Relaxed structures: P21/m Pt6Si5(001) on F-43m CdS(110)

6 cells of Pt6Si5(001) on 5 of CdS(110), with [010] along [1-11]; the film is strained by −3.1% and −3.8% in the plane and +3.2% along its normal. The learned potential PET-MAD placed the film on the substrate, for up to three pairs of terminations. DFT then relaxed up to 6 Å on each side of the interface, with the rest of the substrate held and the rest of the film rigid, and the same atoms of each slab alone.

The interface (55 Cd, 72 Pt, 55 S and 60 Si atoms), relaxed in r2SCAN+rVV10:
242
Lattice="-8.2902 5.862 0 -4.1451 -11.7241 0 0 0 51.2" pbc="T T F"
S -6.21 -10.134 6.9
S -10.355 -4.272 6.9
S -6.21 -4.272 6.9
S -2.065 -4.272 6.9
S -6.21 1.59 6.9
Cd -4.138 -11.281 7.548
Cd -8.283 -5.42 7.548
Cd -4.138 -5.42 7.548
Cd -8.283 0.443 7.548
Cd -4.138 0.443 7.548
Cd -6.213 -8.759 8.997
Cd -10.358 -2.898 8.997
Cd -6.213 -2.898 8.997
Cd -2.067 -2.898 8.997
Cd -6.213 2.964 8.997
S -8.285 -7.306 9.166
S -4.14 -7.306 9.166
S -8.285 -1.444 9.166
S -4.14 -1.444 9.166
S -8.285 4.418 9.166
S -6.214 -10.213 11.137
S -10.359 -4.351 11.137
S -6.214 -4.351 11.137
S -2.069 -4.351 11.137
S -6.214 1.511 11.137
Cd -4.142 -11.676 11.231
Cd -8.287 -5.814 11.231
Cd -4.142 -5.814 11.231
Cd -8.287 0.048 11.231
Cd -4.142 0.048 11.231
Cd -6.218 -8.793 13.242
S -8.29 -7.328 13.242
S -4.145 -7.328 13.242
Cd -10.363 -2.931 13.242
Cd -6.218 -2.931 13.242
Cd -2.072 -2.931 13.242
S -8.29 -1.466 13.242
S -4.145 -1.466 13.242
Cd -6.218 2.931 13.242
S -8.29 4.396 13.242
Cd -8.29 -5.862 15.314
Cd -4.145 -5.862 15.314
S -10.363 -4.396 15.314
S -6.218 -4.397 15.314
S -2.072 -4.396 15.314
Cd -8.29 0 15.314
Cd -4.145 0 15.314
Cd 0 0 15.314
S -6.218 1.466 15.314
S -2.072 1.465 15.314
Cd -6.218 -8.793 17.387
S -8.29 -7.328 17.387
S -4.145 -7.328 17.387
Cd -10.363 -2.931 17.387
Cd -6.218 -2.931 17.387
Cd -2.072 -2.931 17.387
S -8.29 -1.466 17.387
S -4.145 -1.466 17.387
Cd -6.218 2.931 17.387
S -8.29 4.396 17.387
Cd -8.29 -5.862 19.459
Cd -4.145 -5.862 19.459
S -10.363 -4.396 19.459
S -6.218 -4.397 19.459
S -2.072 -4.396 19.459
Cd -8.29 0 19.459
Cd -4.145 0 19.459
Cd 0 0 19.459
S -6.218 1.466 19.459
S -2.072 1.465 19.459
Cd -6.218 -8.793 21.532
S -8.29 -7.328 21.532
S -4.145 -7.328 21.532
Cd -10.363 -2.931 21.532
Cd -6.218 -2.931 21.532
Cd -2.072 -2.931 21.532
S -8.29 -1.466 21.532
S -4.145 -1.466 21.532
Cd -6.218 2.931 21.532
S -8.29 4.396 21.532
Cd -8.322 -5.796 23.53
S -6.182 -4.455 23.516
S -2.042 1.41 23.512
Cd -4.11 -5.919 23.648
S -10.382 -4.367 23.641
S -2.117 -4.382 23.632
Cd -4.151 0.042 23.573
Cd -8.319 0.068 23.564
S -6.222 1.5 23.642
Cd -8.26 5.834 23.625
Cd -6.218 -2.745 25.344
Cd -6.216 -8.784 25.496
S -8.179 -7.255 25.563
S -8.345 -1.456 25.616
Cd -6.143 3.107 25.648
S -8.408 4.24 25.596
S -4.064 -7.479 25.687
S -4.142 -1.382 25.662
Cd -2.239 -3.034 25.802
Cd -10.285 -3.103 25.888
S -5.809 -4.287 27.297
S -2.301 1.239 27.369
S -10.317 -4.964 27.598
Cd -7.75 -0.138 27.65
Cd -7.883 -5.851 27.693
S -2.068 -4.746 27.723
Cd -0.263 -0.511 27.807
S -6.109 1.8 27.799
Cd -4.415 -0.294 27.976
Cd -4.227 -7.035 28.119
Si -5.761 -3.217 29.161
Si -6.649 -9.583 29.33
Pt -6.686 -7.294 29.628
Pt -8.981 1.634 29.736
Si -3.055 -4.441 29.752
Pt -6.332 -1.103 29.862
Pt -9.849 -5.261 29.987
Si -8.915 -7.444 30.122
Pt -3.804 -2.281 30.053
Pt -6.15 2.382 30.146
Pt -4.535 -9.04 30.191
Si -8.598 -0.642 30.207
Si -12.177 -5.391 30.26
Pt -1.212 -1.324 30.311
Pt -7.05 -4.554 30.514
Pt -10.24 -2.248 30.498
Pt -4.414 -6.12 30.623
Pt -3.784 0.617 30.585
Si -8.103 3.041 31.485
Si -8.982 -3.787 31.806
Pt -8.394 -8.693 32.136
Pt -2.116 -5.763 32.083
Pt -6.951 4.901 32.119
Pt -5.592 -10.676 32.161
Pt -4.778 -3.801 32.182
Pt -7.711 -1.942 32.168
Si -2.76 -0.831 32.306
Si -5.539 1.172 32.325
Si -3.425 -7.628 32.444
Pt -2.054 -3.002 32.424
Pt -7.806 0.882 32.354
Pt -5.714 -7.869 32.499
Pt -8.472 -5.94 32.479
Si -6.165 -5.641 32.457
Pt -11.219 -4.034 32.494
Pt -5.06 -1.074 32.458
Si -6.786 -9.4 33.878
Si -9.514 -7.492 33.903
Si -12.293 -5.588 33.873
Si -3.189 -4.481 33.876
Si -6.101 -2.629 33.869
Si -8.835 -0.644 33.867
Si -7.316 1.531 34.624
Si -5.26 -7.335 34.744
Pt -2.802 -6.74 34.717
Si -7.994 -5.286 34.689
Pt -5.503 -4.824 34.712
Si -10.73 -3.384 34.693
Si -1.71 -2.37 34.67
Si -4.597 -0.511 34.713
Pt -2.144 0.089 34.696
Pt -4.853 1.994 34.718
Pt -8.305 -2.831 34.772
Pt -7.588 3.99 34.759
Pt -6.666 -9.317 36.324
Pt -9.429 -7.363 36.324
Pt -12.192 -5.409 36.324
Pt -3.211 -4.432 36.324
Pt -5.975 -2.478 36.324
Pt -8.738 -0.524 36.324
Pt -3.984 -8.449 36.453
Pt -6.747 -6.495 36.453
Pt -9.511 -4.541 36.453
Pt -3.293 -1.61 36.453
Pt -6.057 0.344 36.453
Pt -8.82 2.298 36.453
Si -2.658 -6.588 37.263
Si -5.421 -4.634 37.263
Si -8.184 -2.68 37.263
Si -1.967 0.251 37.263
Si -4.73 2.205 37.263
Si -7.494 4.159 37.263
Si -5.761 -8.053 38.168
Si -8.524 -6.099 38.168
Si -11.288 -4.145 38.168
Si -2.307 -3.168 38.168
Si -5.07 -1.214 38.168
Si -7.833 0.74 38.168
Pt -3.617 -4.995 39.136
Pt -6.381 -3.041 39.136
Pt -9.144 -1.087 39.136
Pt -0.163 -0.11 39.136
Pt -2.926 1.844 39.136
Pt -5.69 3.799 39.136
Pt -3.575 -7.896 39.213
Pt -6.338 -5.942 39.213
Pt -9.102 -3.988 39.213
Pt -2.884 -1.057 39.213
Pt -5.647 0.897 39.213
Pt -8.411 2.851 39.213
Si -4.898 -9.743 40.213
Si -7.662 -7.789 40.213
Si -10.425 -5.835 40.213
Si -4.207 -2.904 40.213
Si -6.971 -0.95 40.213
Si -9.734 1.004 40.213
Si -4.508 -6.263 41.114
Si -7.271 -4.309 41.114
Si -10.035 -2.355 41.114
Si -1.054 -1.378 41.114
Si -3.817 0.576 41.114
Si -6.58 2.53 41.114
Pt -3.962 -8.422 41.932
Pt -6.725 -6.468 41.932
Pt -9.488 -4.514 41.932
Pt -3.271 -1.583 41.932
Pt -6.034 0.371 41.932
Pt -8.798 2.325 41.932
Pt -6.678 -9.337 41.978
Pt -9.442 -7.383 41.978
Pt -12.205 -5.429 41.978
Pt -3.224 -4.452 41.978
Pt -5.987 -2.498 41.978
Pt -8.751 -0.544 41.978
Si -5.427 -10.494 43.801
Si -8.19 -8.54 43.801
Si -10.954 -6.586 43.801
Pt -4.439 -6.172 43.756
Pt -7.202 -4.218 43.756
Si -4.736 -3.655 43.801
Pt -9.965 -2.264 43.756
Si -7.5 -1.701 43.801
Pt -0.985 -1.287 43.756
Si -10.263 0.253 43.801
Pt -3.748 0.667 43.756
Pt -6.511 2.621 43.756
Si -4.026 -8.514 44.334
Si -6.789 -6.56 44.334
Si -9.553 -4.606 44.334
Si -3.335 -1.675 44.334
Si -6.098 0.279 44.334
Si -8.862 2.233 44.334

The strained slab of P21/m Pt6Si5(001) alone (72 Pt and 60 Si atoms), relaxed in r2SCAN+rVV10:
132
Lattice="-8.2902 5.862 0 -4.1451 -11.7241 0 0 0 28" pbc="T T F"
Pt -9.682 -4.895 6.534
Pt -3.457 -1.957 6.48
Si -6.743 -9.284 6.75
Si -8.813 -0.496 6.753
Si -11.922 -5.387 6.921
Si -5.682 -2.454 6.94
Si -9.561 -7.158 7.007
Si -3.347 -4.207 7.019
Pt -4.497 -9.112 7.184
Pt -7.255 -7.09 7.167
Pt -6.567 -0.321 7.19
Pt -9.33 1.697 7.17
Pt -10.254 -2.152 7.4
Pt -4.041 0.784 7.395
Pt -6.966 -4.337 7.469
Pt -0.744 -1.418 7.455
Pt -4.487 -6.181 7.604
Pt -6.562 2.607 7.602
Si -8.993 -3.772 8.546
Si -2.779 -0.854 8.502
Pt -11.011 -6.731 9.076
Pt -4.793 -3.799 9.081
Pt -7.655 -1.966 9.134
Pt -1.442 0.956 9.124
Pt -8.333 -8.65 9.165
Pt -2.112 -5.718 9.17
Si -3.394 -7.613 9.351
Si -6.136 -5.663 9.411
Si -5.465 1.176 9.355
Si -8.211 3.134 9.415
Pt -5.674 -7.936 9.508
Pt -8.426 -5.865 9.496
Pt -11.179 -3.992 9.484
Pt -2.21 -2.931 9.496
Pt -4.953 -1.063 9.483
Pt -7.746 0.862 9.511
Si -6.771 -9.515 10.843
Si -8.842 -0.716 10.85
Si -9.491 -7.388 10.917
Si -12.277 -5.54 10.867
Si -3.27 -4.455 10.92
Si -6.054 -2.603 10.873
Si -5.269 -7.343 11.747
Pt -2.805 -6.72 11.715
Si -7.977 -5.267 11.713
Pt -5.512 -4.805 11.72
Si -10.703 -3.351 11.692
Si -1.757 -2.333 11.712
Si -4.482 -0.417 11.691
Si -7.339 1.455 11.747
Pt -4.877 2.075 11.716
Pt -7.584 3.99 11.725
Pt -8.275 -2.826 11.781
Pt -2.057 0.105 11.781
Pt -6.651 -9.296 13.34
Pt -9.415 -7.342 13.34
Pt -12.178 -5.388 13.34
Pt -3.197 -4.411 13.34
Pt -5.96 -2.457 13.34
Pt -8.724 -0.503 13.34
Pt -3.97 -8.427 13.47
Pt -6.733 -6.473 13.47
Pt -9.496 -4.519 13.47
Pt -3.279 -1.588 13.47
Pt -6.042 0.366 13.47
Pt -8.806 2.32 13.47
Si -2.643 -6.566 14.279
Si -5.407 -4.613 14.279
Si -8.17 -2.658 14.279
Si -1.952 0.273 14.279
Si -4.716 2.227 14.279
Si -7.479 4.181 14.279
Si -5.746 -8.031 15.184
Si -8.51 -6.077 15.184
Si -11.273 -4.123 15.184
Si -2.292 -3.146 15.184
Si -5.056 -1.192 15.184
Si -7.819 0.762 15.184
Pt -3.56 -7.875 16.229
Pt -6.324 -5.921 16.229
Pt -3.603 -4.973 16.152
Pt -9.087 -3.967 16.229
Pt -6.366 -3.019 16.152
Pt -9.13 -1.065 16.152
Pt -2.869 -1.036 16.229
Pt -0.149 -0.088 16.152
Pt -5.633 0.918 16.229
Pt -2.912 1.866 16.152
Pt -8.396 2.872 16.229
Pt -5.675 3.82 16.152
Si -4.884 -9.721 17.229
Si -7.647 -7.767 17.229
Si -10.41 -5.813 17.229
Si -4.193 -2.882 17.229
Si -6.956 -0.928 17.229
Si -9.72 1.026 17.229
Si -4.493 -6.241 18.131
Si -7.257 -4.287 18.131
Si -10.02 -2.333 18.131
Si -1.039 -1.356 18.131
Si -3.802 0.598 18.131
Si -6.566 2.552 18.131
Pt -3.947 -8.4 18.949
Pt -6.711 -6.447 18.949
Pt -9.474 -4.493 18.949
Pt -3.256 -1.561 18.949
Pt -6.02 0.393 18.949
Pt -8.783 2.347 18.949
Pt -6.664 -9.316 18.994
Pt -9.427 -7.362 18.994
Pt -12.191 -5.408 18.994
Pt -3.209 -4.431 18.994
Pt -5.973 -2.477 18.994
Pt -8.736 -0.523 18.994
Si -5.412 -10.473 20.818
Si -8.176 -8.518 20.818
Si -10.939 -6.565 20.818
Pt -4.424 -6.15 20.773
Pt -7.188 -4.196 20.773
Si -4.722 -3.633 20.818
Pt -9.951 -2.242 20.773
Si -7.485 -1.679 20.818
Pt -0.97 -1.265 20.773
Si -10.248 0.275 20.818
Pt -3.733 0.689 20.773
Pt -6.497 2.643 20.773
Si -4.011 -8.493 21.35
Si -6.775 -6.539 21.35
Si -9.538 -4.585 21.35
Si -3.32 -1.654 21.35
Si -6.084 0.3 21.35
Si -8.847 2.254 21.35

The interface (55 Cd, 72 Pt, 55 S and 60 Si atoms), relaxed in r2SCAN+rVV10:
242
Lattice="-8.2902 5.862 0 -4.1451 -11.7241 0 0 0 50.4" pbc="T T F"
S -6.21 -10.134 6.657
S -10.355 -4.272 6.657
S -6.21 -4.272 6.657
S -2.065 -4.272 6.657
S -6.21 1.59 6.657
Cd -4.138 -11.281 7.306
Cd -8.283 -5.42 7.306
Cd -4.138 -5.42 7.306
Cd -8.283 0.443 7.306
Cd -4.138 0.443 7.306
Cd -6.213 -8.759 8.754
Cd -10.358 -2.898 8.754
Cd -6.213 -2.898 8.754
Cd -2.067 -2.898 8.754
Cd -6.213 2.964 8.754
S -8.285 -7.306 8.923
S -4.14 -7.306 8.923
S -8.285 -1.444 8.923
S -4.14 -1.444 8.923
S -8.285 4.418 8.923
S -6.214 -10.213 10.895
S -10.359 -4.351 10.895
S -6.214 -4.351 10.895
S -2.069 -4.351 10.895
S -6.214 1.511 10.895
Cd -4.142 -11.676 10.989
Cd -8.287 -5.814 10.989
Cd -4.142 -5.814 10.989
Cd -8.287 0.048 10.989
Cd -4.142 0.048 10.989
Cd -6.218 -8.793 12.999
S -8.29 -7.328 12.999
S -4.145 -7.328 12.999
Cd -10.363 -2.931 12.999
Cd -6.218 -2.931 12.999
Cd -2.072 -2.931 12.999
S -8.29 -1.466 12.999
S -4.145 -1.466 12.999
Cd -6.218 2.931 12.999
S -8.29 4.396 12.999
Cd -8.29 -5.862 15.072
Cd -4.145 -5.862 15.072
S -10.363 -4.396 15.072
S -6.218 -4.397 15.072
S -2.072 -4.396 15.072
Cd -8.29 0 15.072
Cd -4.145 0 15.072
Cd 0 0 15.072
S -6.218 1.466 15.072
S -2.072 1.465 15.072
Cd -6.218 -8.793 17.144
S -8.29 -7.328 17.144
S -4.145 -7.328 17.144
Cd -10.363 -2.931 17.144
Cd -6.218 -2.931 17.144
Cd -2.072 -2.931 17.144
S -8.29 -1.466 17.144
S -4.145 -1.466 17.144
Cd -6.218 2.931 17.144
S -8.29 4.396 17.144
Cd -8.29 -5.862 19.217
Cd -4.145 -5.862 19.217
S -10.363 -4.396 19.217
S -6.218 -4.397 19.217
S -2.072 -4.396 19.217
Cd -8.29 0 19.217
Cd -4.145 0 19.217
Cd 0 0 19.217
S -6.218 1.466 19.217
S -2.072 1.465 19.217
Cd -6.218 -8.793 21.289
S -8.29 -7.328 21.289
S -4.145 -7.328 21.289
Cd -10.363 -2.931 21.289
Cd -6.218 -2.931 21.289
Cd -2.072 -2.931 21.289
S -8.29 -1.466 21.289
S -4.145 -1.466 21.289
Cd -6.218 2.931 21.289
S -8.29 4.396 21.289
Cd -8.32 -5.847 23.335
S -10.393 -4.433 23.317
S -6.239 -4.413 23.325
Cd -8.291 0.043 23.32
Cd -4.255 0.052 23.316
S -2.091 1.36 23.253
Cd -4.141 -5.82 23.352
S -2.069 -4.358 23.428
S -6.272 1.552 23.446
Cd -8.28 5.806 23.372
Cd -6.328 -8.788 25.171
S -4.149 -7.463 25.286
Cd -6.184 -2.858 25.341
S -8.35 -1.558 25.311
S -4.116 -1.467 25.33
S -8.385 -7.351 25.355
Cd -10.384 -3.031 25.409
Cd -2.025 -2.836 25.468
S -8.244 4.468 25.52
Cd -6.238 2.868 25.711
S -5.974 -4.756 27.035
Cd -4.413 -11.487 27.398
S -6.502 -9.991 27.387
Cd -8.656 -0.204 27.362
S -6.346 0.97 27.385
S -10.292 -4.495 27.477
Cd -8.258 -6.179 27.586
Cd -4.104 -0.313 27.58
Cd -4.857 -7.119 27.674
S -1.809 -3.893 27.818
Si -5.54 -4.412 29.144
Pt -9.576 -4.149 29.7
Pt -5.959 0.635 29.754
Pt -9.01 2.605 29.787
Si -7.447 4.233 29.848
Pt -6.58 -9.086 29.88
Pt -3.943 -8.264 29.882
Pt -6.713 -6.297 29.859
Pt -3.326 -4.197 29.9
Si -8.131 -2.404 29.877
Pt -3.293 -1.389 29.891
Pt -9.381 -7.01 30.022
Si -2.677 -6.388 30.002
Pt -12.105 -5.257 30.048
Pt -5.873 -2.283 29.972
Si -4.722 2.514 30.049
Pt -8.688 -0.209 30.055
Si -1.95 0.406 30.074
Si -8.284 -5.437 31.424
Si -7.578 1.345 31.418
Si -5.482 -7.496 31.482
Si -11.093 -3.677 31.53
Si -4.88 -0.702 31.498
Si -2.227 -2.726 31.565
Si -3.719 -4.85 32.144
Si -7.016 -9.629 32.216
Pt -8.823 -3.222 32.228
Si -6.353 -2.88 32.204
Si -4.277 -11.608 32.328
Si -9.776 -7.607 32.299
Pt -5.319 1.594 32.29
Pt -8.109 3.515 32.268
Pt -3.154 -7.252 32.356
Pt -6.07 -5.284 32.396
Si -9.027 -0.673 32.398
Pt -2.544 -0.362 32.362
Pt -5.563 -7.584 33.92
Pt -8.393 -5.593 33.927
Pt -4.886 -0.708 33.934
Pt -7.666 1.201 33.927
Pt -5.517 -10.363 34.035
Pt -8.258 -8.448 34.019
Pt -11.048 -6.522 34.031
Pt -2.142 -5.429 34.026
Pt -11.087 -3.679 33.959
Pt -4.793 -3.556 34.022
Pt -2.116 -2.652 33.955
Pt -7.526 -1.667 34.007
Si -3.375 -7.378 34.852
Si -6.139 -5.424 34.852
Si -8.902 -3.47 34.852
Si -2.684 -0.539 34.852
Si -5.448 1.415 34.852
Si -8.211 3.369 34.852
Si -6.49 -8.844 35.757
Si -9.253 -6.89 35.757
Si -12.016 -4.936 35.757
Si -3.035 -3.959 35.757
Si -5.799 -2.005 35.757
Si -8.562 -0.051 35.757
Pt -5.179 -7.017 36.725
Pt -7.942 -5.063 36.725
Pt -10.706 -3.109 36.725
Pt -1.725 -2.132 36.725
Pt -4.488 -0.178 36.725
Pt -7.251 1.776 36.725
Pt -2.458 -6.07 36.802
Pt -5.221 -4.115 36.802
Pt -7.985 -2.162 36.802
Pt -1.767 0.769 36.802
Pt -4.531 2.724 36.802
Pt -7.294 4.678 36.802
Si -4.605 -9.125 37.775
Si -7.368 -7.171 37.775
Si -10.132 -5.217 37.775
Si -3.914 -2.285 37.775
Si -6.678 -0.332 37.775
Si -9.441 1.622 37.775
Si -4.272 -5.709 38.674
Si -7.035 -3.755 38.674
Si -9.799 -1.801 38.674
Si -0.818 -0.824 38.674
Si -3.581 1.13 38.674
Si -6.344 3.085 38.674
Pt -5.601 -7.588 39.482
Pt -8.364 -5.635 39.482
Pt -11.128 -3.68 39.482
Pt -2.147 -2.704 39.482
Pt -4.91 -0.749 39.482
Pt -7.674 1.205 39.482
Pt -5.511 -10.391 39.622
Pt -8.274 -8.437 39.622
Pt -11.038 -6.483 39.622
Pt -2.057 -5.506 39.622
Pt -4.82 -3.552 39.622
Pt -7.583 -1.598 39.622
Pt -4.402 -5.891 41.173
Pt -7.165 -3.937 41.173
Pt -9.928 -1.982 41.173
Pt -0.947 -1.005 41.173
Pt -3.711 0.949 41.173
Pt -6.474 2.903 41.173
Si -4.064 -8.348 41.262
Si -6.828 -6.394 41.262
Si -9.591 -4.44 41.262
Si -3.373 -1.509 41.262
Si -6.137 0.445 41.262
Si -8.9 2.399 41.262
Si -5.589 -10.502 42.11
Si -8.352 -8.548 42.11
Si -11.116 -6.594 42.11
Si -2.135 -5.617 42.11
Si -4.898 -3.663 42.11
Si -7.661 -1.709 42.11
Pt -4.46 -8.908 43.517
Pt -7.224 -6.954 43.517
Pt -9.987 -5 43.517
Pt -3.769 -2.069 43.517
Pt -6.533 -0.115 43.517
Pt -9.296 1.839 43.517
Si -4.945 -6.663 43.586
Si -7.708 -4.709 43.586
Si -10.472 -2.755 43.586
Si -1.491 -1.778 43.586
Si -4.254 0.176 43.586
Si -7.017 2.13 43.586
Pt -3.641 -4.816 43.767
Pt -6.404 -2.862 43.767
Pt -9.168 -0.908 43.767
Pt -0.187 0.069 43.767
Pt -2.95 2.023 43.767
Pt -5.713 3.977 43.767

The strained slab of P21/m Pt6Si5(001) alone (72 Pt and 60 Si atoms), relaxed in r2SCAN+rVV10:
132
Lattice="-8.2902 5.862 0 -4.1451 -11.7241 0 0 0 28" pbc="T T F"
Pt -4.019 -8.342 7.086
Pt -6.84 -6.39 7.088
Pt -9.623 -4.447 7.08
Pt -3.405 -1.516 7.08
Pt -6.091 0.451 7.085
Pt -8.912 2.403 7.088
Pt -3.975 -11.093 7.229
Pt -6.666 -9.146 7.245
Pt -9.479 -7.189 7.238
Si -2.721 -6.476 7.175
Si -5.533 -4.53 7.154
Pt -3.261 -4.258 7.238
Si -8.312 -2.602 7.166
Pt -6.048 -2.3 7.229
Pt -8.739 -0.353 7.245
Si -2.095 0.329 7.166
Si -4.793 2.317 7.175
Si -7.606 4.263 7.155
Si -5.549 -7.54 8.666
Si -8.347 -5.59 8.683
Si -11.118 -3.667 8.701
Si -2.13 -2.659 8.683
Si -4.9 -0.735 8.701
Si -7.622 1.253 8.666
Si -3.652 -4.825 9.496
Si -6.434 -2.9 9.48
Si -9.158 -0.904 9.508
Si -0.216 0.03 9.48
Si -2.941 2.027 9.508
Si -5.724 3.968 9.497
Pt -3.273 -7.242 9.602
Pt -6.05 -5.306 9.609
Pt -8.833 -3.34 9.604
Pt -2.616 -0.409 9.604
Pt -5.346 1.552 9.602
Pt -8.122 3.487 9.608
Pt -5.614 -7.626 11.143
Pt -8.386 -5.661 11.149
Pt -2.168 -2.73 11.149
Pt -7.687 1.167 11.143
Pt -11.147 -3.703 11.156
Pt -4.93 -0.772 11.156
Pt -5.524 -10.436 11.286
Pt -8.299 -8.466 11.294
Pt -11.065 -6.513 11.286
Pt -2.082 -5.535 11.294
Pt -4.847 -3.582 11.286
Pt -7.596 -1.643 11.286
Si -3.409 -7.426 12.093
Si -6.173 -5.472 12.093
Si -8.936 -3.518 12.093
Si -2.719 -0.587 12.093
Si -5.482 1.367 12.093
Si -8.245 3.321 12.093
Si -6.524 -8.892 12.998
Si -9.287 -6.938 12.998
Si -12.051 -4.984 12.998
Si -3.07 -4.007 12.998
Si -5.833 -2.053 12.998
Si -8.596 -0.099 12.998
Pt -5.213 -7.065 13.966
Pt -2.493 -6.117 14.043
Pt -7.977 -5.111 13.966
Pt -5.256 -4.163 14.043
Pt -10.74 -3.157 13.966
Pt -8.019 -2.209 14.043
Pt -1.759 -2.18 13.966
Pt -4.522 -0.226 13.966
Pt -1.802 0.722 14.043
Pt -7.286 1.728 13.966
Pt -4.565 2.676 14.043
Pt -7.328 4.63 14.043
Si -4.639 -9.172 15.016
Si -7.403 -7.218 15.016
Si -10.166 -5.264 15.016
Si -3.948 -2.333 15.016
Si -6.712 -0.379 15.016
Si -9.475 1.575 15.016
Si -4.306 -5.756 15.916
Si -7.07 -3.802 15.916
Si -9.833 -1.848 15.916
Si -0.852 -0.871 15.916
Si -3.615 1.083 15.916
Si -6.379 3.037 15.916
Pt -5.635 -7.636 16.724
Pt -8.399 -5.682 16.724
Pt -11.162 -3.728 16.724
Pt -2.181 -2.751 16.724
Pt -4.944 -0.797 16.724
Pt -7.708 1.157 16.724
Pt -5.545 -10.439 16.863
Pt -8.309 -8.485 16.863
Pt -11.072 -6.531 16.863
Pt -2.091 -5.554 16.863
Pt -4.854 -3.6 16.863
Pt -7.618 -1.646 16.863
Pt -4.436 -5.938 18.414
Pt -7.199 -3.984 18.414
Pt -9.963 -2.03 18.414
Pt -0.982 -1.053 18.414
Pt -3.745 0.901 18.414
Pt -6.508 2.855 18.414
Si -4.099 -8.396 18.503
Si -6.862 -6.442 18.503
Si -9.625 -4.488 18.503
Si -3.408 -1.557 18.503
Si -6.171 0.397 18.503
Si -8.934 2.351 18.503
Si -5.623 -10.55 19.351
Si -8.386 -8.596 19.351
Si -11.15 -6.642 19.351
Si -2.169 -5.665 19.351
Si -4.932 -3.711 19.351
Si -7.696 -1.757 19.351
Pt -4.495 -8.955 20.758
Pt -7.258 -7.001 20.758
Si -4.979 -6.71 20.827
Pt -10.021 -5.047 20.758
Si -7.742 -4.756 20.827
Si -10.506 -2.803 20.827
Pt -3.804 -2.116 20.758
Si -1.525 -1.825 20.827
Pt -6.567 -0.162 20.758
Si -4.288 0.128 20.827
Pt -9.331 1.792 20.758
Si -7.052 2.082 20.827
Pt -3.675 -4.864 21.009
Pt -6.439 -2.91 21.009
Pt -9.202 -0.956 21.009
Pt -0.221 0.021 21.009
Pt -2.984 1.975 21.009
Pt -5.748 3.929 21.009
